Relaxed point defects in Cd2ZnTe2Se (Cmc21)

Each is one defect in a periodic cell, named by the atoms that it adds and removes. Nearby atoms may have rearranged, and its site needn't be the most stable one. Unless it was free, the lattice is the bulk crystal's, which may come from another functional.

Sb in place of one Cd atom (Cd15SbSe8Te16Zn8, charge -2, atomic moments summing to 0.5 μB), loosely relaxed in r2SCAN:
48
Lattice="0 -7.6351 7.1929 0 -7.6351 -7.1929 13.3717 0 0" pbc="T T T"
Zn 13.307 -4.842 -3.875
Cd 8.785 -5.144 -3.77
Cd 2.023 -8.981 -3.654
Zn 6.621 -8.69 -3.712
Cd 11.224 -8.964 -3.628
Cd 4.568 -5.021 -3.521
Te 2.066 -6.223 -2.922
Te 11.26 -6.232 -2.853
Te 4.531 -10.057 -2.823
Te 8.729 -10.04 -2.789
Se 13.299 -10.324 -2.64
Se 6.697 -6.474 -2.639
Zn 6.76 -6.504 -0.173
Zn 13.24 -2.833 -0.217
Zn 13.298 -10.411 -0.127
Cd 2.037 -6.264 -0.111
Cd 4.491 -9.876 0.01
Cd 11.194 -6.335 -0.033
Cd 8.821 -2.421 -0.008
Cd 11.434 -13.767 0.085
Cd 8.771 -10.281 0.074
Cd 4.601 -2.573 0.147
Sb 3.298 -14.183 0.396
Te 8.874 -12.997 0.652
Te 11.303 -1.324 0.737
Te 11.225 -9.024 0.77
Te 1.977 -8.939 0.798
Te 4.577 -5.312 0.752
Te 8.782 -5.13 0.82
Te 2.002 -1.678 0.755
Se 0.189 -12.556 0.92
Se 6.76 -8.679 0.92
Se 13.284 -5.001 0.909
Te 5.402 -12.262 1.041
Se 6.707 -1.162 0.996
Zn 6.622 -8.681 3.388
Zn 13.343 -4.91 3.404
Cd 11.203 -8.948 3.598
Cd 4.443 -5.193 3.582
Cd 2.036 -8.817 3.656
Cd 8.775 -5.137 3.687
Te 8.703 -10.075 4.345
Te 11.262 -6.246 4.392
Se 13.317 -10.319 4.505
Te 4.533 -9.938 4.486
Se 6.603 -6.501 4.506
Te 1.982 -6.159 4.507
Zn 5.627 -7.117 6.69

Sb in place of one Cd atom (Cd15SbSe8Te16Zn8, charge +2, atomic moments summing to 0.7 μB), loosely relaxed in r2SCAN:
48
Lattice="0 -7.6351 7.1929 0 -7.6351 -7.1929 13.3717 0 0" pbc="T T T"
Zn 6.697 -8.726 -3.737
Zn 13.312 -4.898 -3.722
Cd 11.25 -8.958 -3.56
Cd 2.091 -8.946 -3.558
Cd 8.759 -5.152 -3.561
Cd 4.577 -5.182 -3.54
Te 2.059 -6.232 -2.866
Te 4.577 -10.052 -2.838
Te 8.765 -10.077 -2.834
Te 11.258 -6.242 -2.807
Se 0.005 -10.312 -2.648
Se 6.666 -6.534 -2.637
Zn 6.755 -14.28 -0.238
Zn 13.361 -10.268 -0.185
Zn 6.679 -6.541 -0.156
Zn 13.289 -2.731 -0.169
Cd 4.73 -2.538 -0.054
Cd 11.131 -13.954 -0.016
Cd 8.773 -10.079 -0.026
Cd 4.56 -10.016 -0.027
Cd 2.071 -6.281 -0.027
Cd 11.281 -6.263 0.029
Cd 8.799 -2.493 -0.005
Sb 2.089 -13.91 0.067
Te 4.654 -12.832 0.743
Te 2.141 -1.422 0.734
Te 8.677 -12.792 0.792
Te 2.072 -8.991 0.807
Te 11.27 -9.003 0.78
Te 4.56 -5.212 0.8
Te 8.762 -5.203 0.761
Te 11.278 -1.364 0.804
Se 13.229 -12.49 0.947
Se 6.67 -8.74 0.936
Se 0.025 -4.891 0.999
Se 6.707 -1.12 0.965
Zn 6.705 -8.741 3.404
Zn 13.298 -4.865 3.479
Cd 2.094 -9.073 3.63
Cd 11.246 -8.968 3.603
Cd 4.685 -5.114 3.616
Cd 8.788 -5.142 3.574
Te 4.613 -10.084 4.336
Te 8.767 -10.067 4.367
Te 2.116 -6.263 4.422
Te 11.269 -6.25 4.378
Se 6.71 -6.551 4.517
Se 13.339 -10.336 4.561

Sb in place of one Cd atom (Cd15SbSe8Te16Zn8, charge +2, atomic moments summing to 0.7 μB), relaxed in HSE06:
48
Lattice="0 -7.6351 7.1929 0 -7.6351 -7.1929 13.3717 0 0" pbc="T T T"
Zn 6.692 -8.757 -3.765
Zn 13.326 -4.937 -3.728
Cd 2.099 -8.96 -3.551
Cd 11.239 -8.966 -3.558
Cd 8.765 -5.163 -3.555
Cd 4.573 -5.191 -3.525
Te 4.569 -10.069 -2.826
Te 8.769 -10.09 -2.829
Te 2.07 -6.253 -2.847
Te 11.253 -6.258 -2.799
Se 0.004 -10.314 -2.662
Se 6.666 -6.541 -2.661
Zn 6.754 -14.225 -0.246
Zn 13.361 -10.25 -0.199
Zn 6.678 -6.505 -0.177
Zn 13.291 -2.683 -0.185
Cd 11.116 -13.947 -0.009
Cd 8.778 -10.068 -0.015
Cd 4.548 -9.994 -0.019
Cd 2.072 -6.265 -0.013
Cd 11.28 -6.26 0.034
Cd 4.734 -2.529 -0.047
Cd 8.806 -2.48 0.002
Sb 2.081 -13.906 0.071
Te 2.158 -1.389 0.736
Te 4.627 -12.814 0.754
Te 8.689 -12.771 0.805
Te 2.072 -8.969 0.815
Te 11.265 -8.993 0.783
Te 4.55 -5.194 0.805
Te 8.774 -5.186 0.761
Te 11.263 -1.35 0.812
Se 13.246 -12.505 0.932
Se 6.667 -8.731 0.928
Se 6.708 -1.101 0.94
Se 0.025 -4.874 0.984
Zn 6.702 -8.785 3.398
Zn 13.308 -4.889 3.47
Cd 2.096 -9.091 3.632
Cd 11.238 -8.985 3.601
Cd 8.793 -5.156 3.579
Cd 4.685 -5.126 3.62
Te 4.597 -10.104 4.349
Te 8.777 -10.088 4.378
Te 2.131 -6.293 4.441
Te 11.268 -6.269 4.377
Se 13.34 -10.345 4.545
Se 6.706 -6.563 4.504

Sb in place of one Cd atom (Cd15SbSe8Te16Zn8, charge +1), relaxed in HSE06:
48
Lattice="0 -7.6351 7.1929 0 -7.6351 -7.1929 13.3717 0 0" pbc="T T T"
Zn 6.691 -8.766 -3.773
Zn 13.298 -4.919 -3.746
Cd 2.1 -8.979 -3.589
Cd 11.247 -8.976 -3.566
Cd 4.58 -5.193 -3.576
Cd 8.773 -5.175 -3.57
Te 2.064 -6.257 -2.874
Te 4.577 -10.083 -2.829
Te 8.77 -10.096 -2.824
Te 11.25 -6.269 -2.785
Se 0.004 -10.325 -2.663
Se 6.668 -6.547 -2.664
Zn 6.746 -14.169 -0.214
Zn 13.328 -10.249 -0.19
Zn 6.679 -6.504 -0.179
Zn 13.327 -2.698 -0.175
Cd 11.146 -13.928 0.007
Cd 8.788 -10.069 -0.005
Cd 4.56 -10.02 -0.014
Cd 2.073 -6.273 -0.029
Cd 11.248 -6.23 0.041
Cd 4.719 -2.54 -0.034
Cd 8.801 -2.455 0.001
Sb 2.056 -13.902 0.141
Te 4.685 -12.783 0.748
Te 2.177 -1.488 0.739
Te 8.726 -12.772 0.799
Te 2.072 -8.979 0.796
Te 11.254 -8.944 0.78
Te 4.561 -5.216 0.794
Te 8.75 -5.156 0.775
Te 11.28 -1.354 0.801
Se 6.675 -8.728 0.925
Se 6.703 -1.087 0.933
Se 13.117 -12.423 0.974
Se 0.015 -4.901 0.979
Zn 6.699 -8.78 3.399
Zn 13.341 -4.913 3.47
Cd 2.102 -9.063 3.618
Cd 11.25 -8.986 3.596
Cd 8.798 -5.167 3.593
Cd 4.662 -5.149 3.612
Te 4.602 -10.108 4.351
Te 8.777 -10.093 4.373
Te 2.138 -6.295 4.437
Te 11.274 -6.274 4.386
Se 6.707 -6.56 4.517
Se 13.35 -10.339 4.55

Sb in place of one Cd atom (Cd15SbSe8Te16Zn8, atomic moments summing to 0.5 μB), relaxed in HSE06:
48
Lattice="0 -7.6351 7.1929 0 -7.6351 -7.1929 13.3717 0 0" pbc="T T T"
Zn 6.686 -8.805 -3.778
Cd 2.087 -9.032 -3.699
Zn 13.322 -4.948 -3.702
Cd 11.268 -9.045 -3.566
Cd 8.792 -5.223 -3.58
Cd 4.565 -5.234 -3.533
Te 4.571 -10.116 -2.83
Te 8.773 -10.137 -2.808
Te 2.066 -6.322 -2.834
Te 11.258 -6.333 -2.775
Se 0.019 -10.393 -2.661
Se 6.688 -6.587 -2.658
Zn 6.755 -14.236 -0.178
Zn 13.343 -10.302 -0.178
Zn 6.694 -6.51 -0.178
Sb 2.091 -13.21 -0.148
Zn 0.069 -2.704 -0.127
Cd 11.18 -14.035 0.026
Cd 4.643 -10.076 -0.01
Cd 8.819 -10.116 0.016
Cd 2.099 -6.34 0.005
Cd 11.256 -6.257 0.041
Cd 4.501 -2.476 0.041
Cd 8.783 -2.499 0.001
Te 2.088 -1.238 0.699
Te 4.808 -12.773 0.821
Te 8.765 -12.835 0.791
Te 2.114 -9.064 0.789
Te 11.269 -8.956 0.789
Te 4.583 -5.213 0.759
Te 8.768 -5.19 0.802
Te 11.274 -1.448 0.805
Se 6.725 -8.728 0.935
Se 0.023 -4.947 0.944
Se 6.673 -1.163 0.932
Se 13.01 -12.431 1.048
Zn 6.699 -8.801 3.41
Zn 0.007 -4.971 3.417
Cd 2.132 -9.139 3.618
Cd 11.281 -9.032 3.608
Cd 4.659 -5.18 3.575
Cd 8.819 -5.218 3.626
Te 2.152 -6.361 4.261
Te 4.629 -10.149 4.392
Te 8.79 -10.134 4.368
Te 11.304 -6.319 4.396
Se 6.708 -6.588 4.539
Se 13.369 -10.376 4.58

Sb in place of one Cd atom (Cd15SbSe8Te16Zn8, charge -1), relaxed in HSE06:
48
Lattice="0 -7.6351 7.1929 0 -7.6351 -7.1929 13.3717 0 0" pbc="T T T"
Cd 2.087 -9.053 -3.817
Zn 6.673 -8.798 -3.769
Zn 13.279 -4.97 -3.746
Cd 4.539 -5.218 -3.608
Cd 8.774 -5.199 -3.587
Cd 11.214 -8.995 -3.512
Te 2.047 -6.334 -2.901
Te 4.548 -10.079 -2.799
Te 8.745 -10.126 -2.76
Se 0.026 -10.375 -2.745
Se 6.658 -6.561 -2.667
Te 11.213 -6.304 -2.718
Se 13.305 -2.766 -2.579
Zn 0.937 -10.835 -0.52
Zn 6.699 -14.174 -0.172
Zn 6.691 -6.494 -0.181
Sb 1.99 -13.169 -0.082
Cd 2.043 -6.289 -0.067
Zn 0.039 -2.81 -0.079
Cd 4.656 -9.929 0.041
Cd 4.555 -2.565 0.042
Cd 8.787 -2.423 0.011
Cd 11.208 -14.037 0.063
Cd 8.937 -10.075 0.094
Cd 11.116 -6.379 0.128
Te 2.11 -1.42 0.617
Te 11.427 -9.042 0.732
Te 8.74 -12.831 0.785
Te 4.743 -12.664 0.751
Te 4.559 -5.271 0.786
Te 8.71 -5.115 0.824
Te 2.148 -8.961 0.869
Se 6.8 -8.695 0.949
Se 13.296 -5.04 0.941
Te 11.287 -1.448 0.851
Se 6.646 -1.118 0.939
Se 12.831 -12.288 1.097
Zn 6.693 -8.786 3.417
Zn 13.367 -4.968 3.4
Cd 11.262 -9.007 3.503
Cd 4.605 -5.152 3.615
Cd 2.075 -9.127 3.731
Cd 8.807 -5.203 3.653
Te 2.11 -6.328 4.341
Te 4.62 -10.148 4.389
Te 8.784 -10.107 4.381
Te 11.287 -6.317 4.419
Se 6.675 -6.566 4.54

Sb in place of one Cd atom (Cd15SbSe8Te16Zn8, charge +3), loosely relaxed in HSE06:
48
Lattice="0 -7.6351 7.1929 0 -7.6351 -7.1929 13.3717 0 0" pbc="T T T"
Zn 6.705 -8.756 -3.764
Zn 0.001 -4.962 -3.684
Cd 8.775 -5.16 -3.562
Cd 2.115 -8.95 -3.483
Cd 11.229 -8.969 -3.547
Cd 4.586 -5.198 -3.455
Te 4.583 -10.071 -2.826
Te 8.767 -10.102 -2.838
Te 2.094 -6.258 -2.796
Te 11.272 -6.259 -2.827
Se 0.012 -10.306 -2.669
Se 6.685 -6.544 -2.66
Zn 6.792 -14.3 -0.3
Zn 0.022 -10.25 -0.215
Zn 6.69 -6.503 -0.177
Zn 13.22 -2.691 -0.206
Cd 11.077 -13.978 -0.052
Cd 4.758 -2.527 -0.056
Sb 2.132 -13.916 -0.02
Cd 8.771 -10.076 -0.038
Cd 4.539 -9.945 -0.027
Cd 11.323 -6.301 0.014
Cd 2.086 -6.247 0.02
Cd 8.811 -2.519 -0.002
Te 8.812 -5.225 0.745
Te 4.554 -12.836 0.761
Te 8.661 -12.777 0.794
Te 11.283 -9.054 0.773
Te 2.071 -8.951 0.834
Te 4.558 -5.175 0.819
Te 2.118 -1.305 0.754
Te 11.249 -1.348 0.823
Se 0.09 -12.624 0.873
Se 6.671 -8.738 0.918
Se 6.719 -1.122 0.943
Se 0.041 -4.857 0.993
Zn 6.716 -8.791 3.383
Zn 13.268 -4.862 3.467
Cd 2.104 -9.135 3.634
Cd 11.228 -8.992 3.584
Cd 8.813 -5.154 3.551
Cd 4.743 -5.107 3.616
Te 4.613 -10.103 4.346
Te 8.777 -10.091 4.375
Te 2.136 -6.282 4.417
Te 11.273 -6.28 4.36
Se 13.336 -10.35 4.531
Se 6.728 -6.57 4.475

Sb in place of one Cd atom (Cd15SbSe8Te16Zn8, charge -3), relaxed in HSE06:
48
Lattice="0 -7.6351 7.1929 0 -7.6351 -7.1929 13.3717 0 0" pbc="T T T"
Cd 4.426 -6.216 -4.042
Zn 6.686 -8.789 -3.784
Cd 8.677 -5.1 -3.792
Zn 13.292 -4.891 -3.839
Cd 1.908 -8.964 -3.589
Cd 11.202 -8.965 -3.588
Te 4.487 -10.002 -2.882
Te 11.163 -6.222 -2.855
Te 8.739 -10.12 -2.769
Se 6.698 -6.553 -2.672
Te 1.912 -6.273 -2.706
Se 13.243 -10.383 -2.603
Zn 5.891 -14.398 -0.348
Zn 6.682 -6.418 -0.184
Zn 13.32 -2.697 -0.217
Zn 13.33 -10.4 -0.082
Cd 4.486 -9.794 -0.081
Cd 4.604 -2.291 -0.074
Cd 11.205 -6.313 -0.034
Cd 8.876 -2.417 -0.028
Cd 11.493 -13.762 0.095
Cd 8.689 -10.227 0.108
Cd 2.078 -6.212 0.089
Sb 3.482 -14.147 0.575
Te 8.921 -12.954 0.639
Te 4.581 -5.091 0.748
Te 11.209 -9.01 0.765
Te 2.001 -8.91 0.848
Te 8.787 -5.119 0.803
Te 2.036 -1.552 0.817
Te 11.32 -1.288 0.772
Se 6.728 -8.581 0.936
Se 13.265 -4.918 0.904
Se 6.803 -1.131 0.943
Se 0.238 -12.562 0.954
Te 5.548 -12.031 1.056
Zn 6.44 -8.755 3.421
Zn 13.358 -4.975 3.391
Cd 11.201 -8.979 3.594
Cd 4.396 -5.154 3.578
Cd 2.159 -8.843 3.723
Cd 8.743 -5.208 3.668
Te 4.5 -10.244 4.34
Te 8.677 -10.05 4.327
Te 11.246 -6.28 4.405
Se 13.328 -10.308 4.503
Se 6.544 -6.505 4.48
Te 1.988 -6.179 4.531

Sb in place of one Cd atom (Cd15SbSe8Te16Zn8, charge -2, atomic moments summing to 0.5 μB), relaxed in HSE06:
48
Lattice="0 -7.6351 7.1929 0 -7.6351 -7.1929 13.3717 0 0" pbc="T T T"
Zn 13.332 -4.881 -3.888
Cd 8.787 -5.157 -3.776
Zn 6.635 -8.713 -3.714
Cd 2.015 -8.997 -3.642
Cd 11.222 -8.973 -3.62
Cd 4.548 -5.022 -3.51
Te 2.077 -6.244 -2.909
Te 11.254 -6.243 -2.853
Te 4.522 -10.069 -2.825
Te 8.738 -10.056 -2.782
Se 6.686 -6.468 -2.659
Se 13.295 -10.345 -2.649
Zn 5.686 -14.727 -0.475
Zn 6.735 -6.477 -0.19
Zn 13.274 -2.755 -0.221
Zn 13.325 -10.385 -0.131
Cd 2.021 -6.248 -0.087
Cd 4.481 -9.882 0
Cd 11.177 -6.317 -0.03
Cd 8.832 -2.416 -0.013
Cd 11.427 -13.756 0.08
Cd 8.761 -10.27 0.08
Cd 4.582 -2.564 0.144
Sb 3.319 -14.152 0.389
Te 8.843 -12.985 0.646
Te 11.293 -1.298 0.745
Te 11.22 -9.011 0.759
Te 1.993 -8.917 0.809
Te 4.554 -5.293 0.764
Te 8.772 -5.121 0.82
Te 2.027 -1.615 0.77
Se 0.195 -12.557 0.898
Se 6.743 -8.677 0.905
Se 13.273 -4.964 0.888
Se 6.71 -1.195 0.997
Te 5.414 -12.247 1.069
Zn 6.633 -8.749 3.378
Zn 13.356 -4.957 3.389
Cd 11.203 -8.962 3.584
Cd 4.432 -5.202 3.596
Cd 2.032 -8.822 3.665
Cd 8.765 -5.148 3.685
Te 8.721 -10.099 4.345
Te 11.251 -6.262 4.394
Se 13.317 -10.327 4.494
Te 4.519 -9.945 4.495
Se 6.595 -6.532 4.483
Te 1.991 -6.177 4.541

B in place of one Zn atom (BCd16Se8Te16Zn7, charge -1), loosely relaxed in r2SCAN:
48
Lattice="0 -7.6351 7.1929 0 -7.6351 -7.1929 13.3717 0 0" pbc="T T T"
Zn 6.668 -8.753 -3.753
Cd 1.927 -8.865 -3.623
Cd 11.146 -9.103 -3.533
Cd 4.638 -5.163 -3.525
Cd 8.883 -5.233 -3.489
Te 1.941 -5.992 -2.981
Te 4.485 -10.014 -2.927
Te 11.321 -6.441 -2.906
Te 8.663 -10.195 -2.78
Se 13.341 -10.381 -2.609
Se 6.703 -6.563 -2.614
Se 12.843 -3.318 -2.622
Zn 6.695 -14.131 -0.171
Zn 0 -2.781 -0.243
Cd 2.077 -13.764 -0.057
Zn 0.08 -10.266 -0.114
Cd 4.634 -10.041 -0.103
Zn 6.707 -6.487 -0.127
Cd 11.256 -6.286 -0.134
Cd 2.052 -6.015 -0.111
Cd 8.813 -2.421 -0.018
Cd 8.828 -10.089 0.052
Cd 4.546 -2.391 0.068
Cd 11.362 -13.866 0.262
Te 2.167 -8.774 0.52
Te 2.014 -1.295 0.716
Te 8.782 -12.81 0.833
Te 4.618 -12.748 0.789
Te 11.317 -8.963 0.812
Te 8.805 -5.153 0.799
Te 4.593 -5.132 0.775
Te 11.323 -1.387 0.782
Se 6.7 -1.064 0.949
Se 6.71 -8.703 0.955
Se 13.307 -4.91 1.014
Se 0.127 -12.358 1.289
Cd 2.307 -10.074 3.005
B 0.869 -11.763 3.238
Zn 6.743 -8.717 3.451
Zn 0.102 -4.97 3.52
Cd 11.378 -8.956 3.638
Cd 8.838 -5.266 3.639
Cd 4.421 -5.184 3.642
Te 8.815 -10.071 4.35
Te 2.051 -6.507 4.343
Te 4.709 -10.058 4.423
Se 6.642 -6.503 4.538
Te 11.342 -6.264 4.541

B in place of one Zn atom (BCd16Se8Te16Zn7, charge -3), loosely relaxed in r2SCAN:
48
Lattice="0 -7.6351 7.1929 0 -7.6351 -7.1929 13.3717 0 0" pbc="T T T"
Zn 6.647 -8.782 -3.78
Cd 4.642 -5.115 -3.721
Cd 8.947 -5.313 -3.645
Cd 11.229 -9.144 -3.457
Cd 1.928 -8.705 -3.518
Te 4.474 -10.047 -2.929
Te 11.383 -6.456 -2.883
Te 1.999 -5.755 -2.903
Te 8.667 -10.183 -2.789
Se 6.694 -6.557 -2.722
Se 0.06 -10.447 -2.555
Se 12.727 -3.207 -2.373
Zn 6.691 -6.584 -0.238
Cd 1.263 -14.005 -0.135
Zn 6.709 -14.039 -0.115
Cd 4.62 -10.19 -0.074
Cd 11.266 -6.282 -0.113
Cd 2.128 -6.03 -0.106
Cd 8.757 -2.473 -0.076
Cd 11.885 -14.039 0.005
Zn 0.147 -10.276 -0.004
Zn 13.309 -2.749 -0.049
Cd 4.589 -2.408 0.025
Cd 8.842 -10.233 0.06
Te 2.246 -8.763 0.53
Te 4.441 -12.907 0.644
Te 8.989 -12.962 0.696
Te 8.746 -5.207 0.681
Te 4.679 -5.148 0.749
Te 11.295 -8.966 0.758
Te 2.068 -1.403 0.809
Se 6.72 -8.784 0.9
Te 11.182 -1.487 0.885
Se 6.705 -1.054 0.927
Se 13.344 -4.976 1.028
Se 0.191 -12.004 1.71
Cd 2.203 -9.469 3.38
Zn 6.791 -8.706 3.41
B 0.879 -11.3 3.513
Cd 8.741 -5.216 3.5
Zn 0.067 -5.059 3.507
Cd 11.34 -8.968 3.591
Cd 4.464 -5.22 3.595
Te 8.816 -10.142 4.284
Te 2.105 -6.583 4.258
Te 11.202 -6.265 4.316
Te 4.811 -10.072 4.388
Se 6.659 -6.509 4.533

B in place of one Zn atom (BCd16Se8Te16Zn7, charge -2, atomic moments summing to 0.5 μB), loosely relaxed in r2SCAN:
48
Lattice="0 -7.6351 7.1929 0 -7.6351 -7.1929 13.3717 0 0" pbc="T T T"
Zn 6.65 -8.781 -3.776
Cd 1.912 -8.765 -3.596
Cd 4.663 -5.117 -3.602
Cd 11.197 -9.14 -3.536
Cd 8.907 -5.283 -3.542
Te 4.462 -10.05 -2.955
Te 1.988 -5.84 -2.952
Te 11.352 -6.469 -2.901
Te 8.671 -10.194 -2.797
Se 6.69 -6.576 -2.656
Se 0.02 -10.431 -2.615
Se 12.773 -3.294 -2.525
Zn 6.693 -14.12 -0.16
Zn 6.69 -6.534 -0.164
Zn 13.312 -2.765 -0.176
Zn 0.101 -10.289 -0.108
Cd 4.608 -10.079 -0.114
Cd 11.258 -6.313 -0.127
Cd 2.064 -6.018 -0.119
Cd 1.922 -13.793 -0.044
Cd 8.815 -10.143 0.047
Cd 8.795 -2.461 -0.027
Cd 4.543 -2.405 0.066
Cd 11.552 -13.819 0.251
Te 2.177 -8.764 0.509
Te 4.559 -12.795 0.72
Te 2.012 -1.332 0.723
Te 8.823 -12.865 0.782
Te 11.31 -8.994 0.782
Te 8.782 -5.197 0.756
Te 4.61 -5.146 0.761
Te 11.261 -1.392 0.791
Se 6.699 -8.741 0.939
Se 6.693 -1.074 0.928
Se 13.311 -4.937 1.02
Se 0.202 -12.226 1.437
Cd 2.234 -9.719 3.209
B 0.916 -11.544 3.394
Zn 6.782 -8.724 3.452
Zn 0.072 -5.044 3.514
Cd 11.362 -8.96 3.615
Cd 8.831 -5.264 3.593
Cd 4.423 -5.236 3.622
Te 8.826 -10.116 4.333
Te 2.053 -6.592 4.312
Te 4.761 -10.05 4.422
Se 6.656 -6.51 4.531
Te 11.292 -6.292 4.482

B in place of one Zn atom (BCd16Se8Te16Zn7, atomic moments summing to 0.5 μB), relaxed in r2SCAN:
48
Lattice="0 -7.6351 7.1929 0 -7.6351 -7.1929 13.3717 0 0" pbc="T T T"
Zn 6.684 -8.716 -3.755
Cd 2.016 -8.905 -3.626
Cd 11.353 -8.902 -3.615
Cd 4.533 -5.112 -3.626
Cd 8.806 -5.111 -3.644
Te 4.542 -10.006 -2.838
Te 8.823 -10.006 -2.844
Te 1.879 -6.126 -2.755
Te 11.467 -6.115 -2.765
B 13.363 -4.968 -2.838
Se -0.001 -10.38 -2.685
Se 6.676 -6.489 -2.674
Se 13.369 -3.005 -2.546
Zn 6.685 -14.169 -0.16
Zn 0.004 -10.482 -0.205
Zn 6.687 -6.525 -0.18
Cd 1.993 -13.859 -0.058
Cd 11.392 -13.858 -0.057
Cd 4.597 -10.126 0.005
Cd 8.783 -10.118 0
Zn 0.003 -2.733 -0.03
Cd 4.586 -2.467 0.036
Cd 8.797 -2.467 0.029
Cd 2.109 -6.326 0.079
Cd 11.263 -6.325 0.071
Te 4.56 -12.856 0.748
Te 8.813 -12.852 0.73
Te 2.075 -9.066 0.737
Te 11.306 -9.064 0.739
Te 4.601 -5.19 0.773
Te 8.771 -5.189 0.771
Te 2.097 -1.33 0.751
Te 11.282 -1.329 0.758
Se 6.687 -8.731 0.935
Se 6.691 -1.099 0.948
Se 0.007 -12.55 1.001
Se 0 -4.954 0.983
Zn 6.686 -8.684 3.423
Zn 13.369 -4.971 3.45
Cd 2.067 -9.123 3.55
Cd 11.304 -9.12 3.554
Cd 4.549 -5.132 3.612
Cd 8.805 -5.135 3.613
Te 2.08 -6.364 4.309
Te 11.282 -6.359 4.31
Te 4.608 -10.051 4.385
Te 8.762 -10.053 4.378
Se 6.676 -6.485 4.54

B in place of one Zn atom (BCd16Se8Te16Zn7, charge +1), relaxed in HSE06:
48
Lattice="0 -7.6351 7.1929 0 -7.6351 -7.1929 13.3717 0 0" pbc="T T T"
Zn 6.684 -8.709 -3.767
B -0.001 -4.939 -3.705
Cd 2.001 -8.973 -3.622
Cd 11.366 -8.968 -3.611
Cd 4.567 -5.099 -3.624
Cd 8.805 -5.103 -3.626
Te 1.857 -6.12 -2.953
Te 4.537 -10.021 -2.865
Te 8.829 -10.026 -2.873
Te 11.51 -6.121 -2.94
Se 0 -3.031 -2.826
Se 6.684 -6.481 -2.68
Se 13.37 -10.388 -2.546
Zn 6.683 -14.183 -0.201
Zn 6.684 -6.536 -0.18
Zn 13.368 -2.826 -0.213
Cd 2.064 -6.26 -0.068
Cd 11.303 -6.262 -0.058
Zn 13.37 -10.334 -0.005
Cd 4.595 -10.115 -0.038
Cd 8.77 -10.113 -0.046
Cd 4.586 -2.485 0.03
Cd 8.779 -2.481 0.019
Cd 2.075 -13.933 0.103
Cd 11.286 -13.941 0.113
Te 2.115 -8.973 0.745
Te 8.804 -5.207 0.747
Te 2.05 -1.412 0.734
Te 11.314 -1.42 0.746
Te 4.586 -12.829 0.759
Te 8.778 -12.824 0.756
Te 11.25 -8.977 0.75
Te 4.562 -5.214 0.754
Se 6.682 -8.753 0.918
Se 6.682 -1.108 0.931
Se 13.37 -4.963 0.985
Se 13.367 -12.566 1.332
Zn 6.683 -8.689 3.415
Zn 13.369 -4.949 3.498
Cd 2.111 -9.032 3.561
Cd 11.259 -9.03 3.565
Cd 8.853 -5.151 3.594
Cd 4.517 -5.148 3.601
Te 4.597 -10.052 4.389
Te 8.769 -10.055 4.378
Te 2.057 -6.325 4.445
Se 6.685 -6.463 4.501
Te 11.311 -6.323 4.455

B in place of one Zn atom (BCd16Se8Te16Zn7, atomic moments summing to 0.5 μB), relaxed in HSE06:
48
Lattice="0 -7.6351 7.1929 0 -7.6351 -7.1929 13.3717 0 0" pbc="T T T"
Zn 6.684 -8.716 -3.751
Cd 2.021 -8.902 -3.626
Cd 11.346 -8.901 -3.617
Cd 4.527 -5.104 -3.626
Cd 8.816 -5.101 -3.643
Te 4.533 -10.011 -2.832
Te 8.833 -10.012 -2.84
Te 1.877 -6.122 -2.75
Te 11.472 -6.117 -2.759
B 13.363 -4.975 -2.85
Se 13.37 -10.364 -2.697
Se 6.678 -6.47 -2.689
Se 13.37 -3.002 -2.563
Zn 6.688 -14.166 -0.159
Zn 0.001 -10.478 -0.213
Zn 6.688 -6.53 -0.187
Cd 1.997 -13.861 -0.062
Cd 11.385 -13.864 -0.059
Cd 4.59 -10.127 0.006
Cd 8.79 -10.123 0
Zn 0 -2.736 -0.041
Cd 4.577 -2.467 0.032
Cd 8.805 -2.468 0.023
Cd 2.112 -6.326 0.086
Cd 11.258 -6.328 0.079
Te 8.822 -12.852 0.737
Te 2.075 -9.06 0.744
Te 4.557 -12.855 0.753
Te 11.3 -9.061 0.751
Te 4.605 -5.191 0.783
Te 8.77 -5.189 0.781
Te 2.096 -1.322 0.756
Te 11.278 -1.323 0.766
Se 6.69 -8.743 0.929
Se 6.692 -1.111 0.945
Se 0.004 -12.559 0.985
Se 13.369 -4.966 0.977
Zn 6.683 -8.684 3.423
Zn 13.365 -4.972 3.45
Cd 2.075 -9.125 3.552
Cd 11.297 -9.122 3.555
Cd 4.541 -5.129 3.617
Cd 8.82 -5.131 3.617
Te 2.079 -6.366 4.311
Te 11.28 -6.367 4.319
Te 4.6 -10.056 4.392
Te 8.767 -10.056 4.378
Se 6.68 -6.469 4.533

B in place of one Zn atom (BCd16Se8Te16Zn7, charge -1), loosely relaxed in HSE06:
48
Lattice="0 -7.6351 7.1929 0 -7.6351 -7.1929 13.3717 0 0" pbc="T T T"
Zn 6.659 -8.758 -3.755
Cd 1.926 -8.847 -3.626
Cd 11.148 -9.097 -3.526
Cd 4.631 -5.162 -3.533
Cd 8.89 -5.232 -3.49
Te 1.938 -5.959 -2.971
Te 4.463 -10.022 -2.927
Te 11.343 -6.404 -2.906
Te 8.671 -10.197 -2.775
Se 13.348 -10.384 -2.624
Se 6.699 -6.551 -2.63
Se 12.831 -3.343 -2.619
Zn 6.694 -14.117 -0.171
Zn 0.003 -2.771 -0.248
Cd 2.092 -13.774 -0.054
Zn 0.075 -10.266 -0.121
Cd 4.629 -10.047 -0.11
Zn 6.702 -6.486 -0.133
Cd 11.255 -6.293 -0.135
Cd 2.062 -6.026 -0.113
Cd 8.811 -2.423 -0.022
Cd 8.832 -10.092 0.054
Cd 4.542 -2.389 0.069
Cd 11.353 -13.866 0.279
Te 2.175 -8.79 0.525
Te 2.025 -1.288 0.727
Te 8.789 -12.805 0.841
Te 4.606 -12.742 0.792
Te 11.306 -8.967 0.817
Te 8.807 -5.156 0.799
Te 4.588 -5.126 0.786
Te 11.317 -1.383 0.796
Se 6.706 -8.712 0.945
Se 6.696 -1.061 0.942
Se 13.313 -4.919 0.993
Se 0.135 -12.369 1.27
Cd 2.302 -10.053 3.021
B 0.856 -11.758 3.229
Zn 6.747 -8.718 3.447
Zn 0.106 -4.988 3.511
Cd 11.377 -8.968 3.637
Cd 8.841 -5.267 3.644
Cd 4.413 -5.182 3.643
Te 8.824 -10.086 4.349
Te 4.718 -10.074 4.426
Te 2.062 -6.509 4.355
Se 6.635 -6.492 4.531
Te 11.344 -6.274 4.561
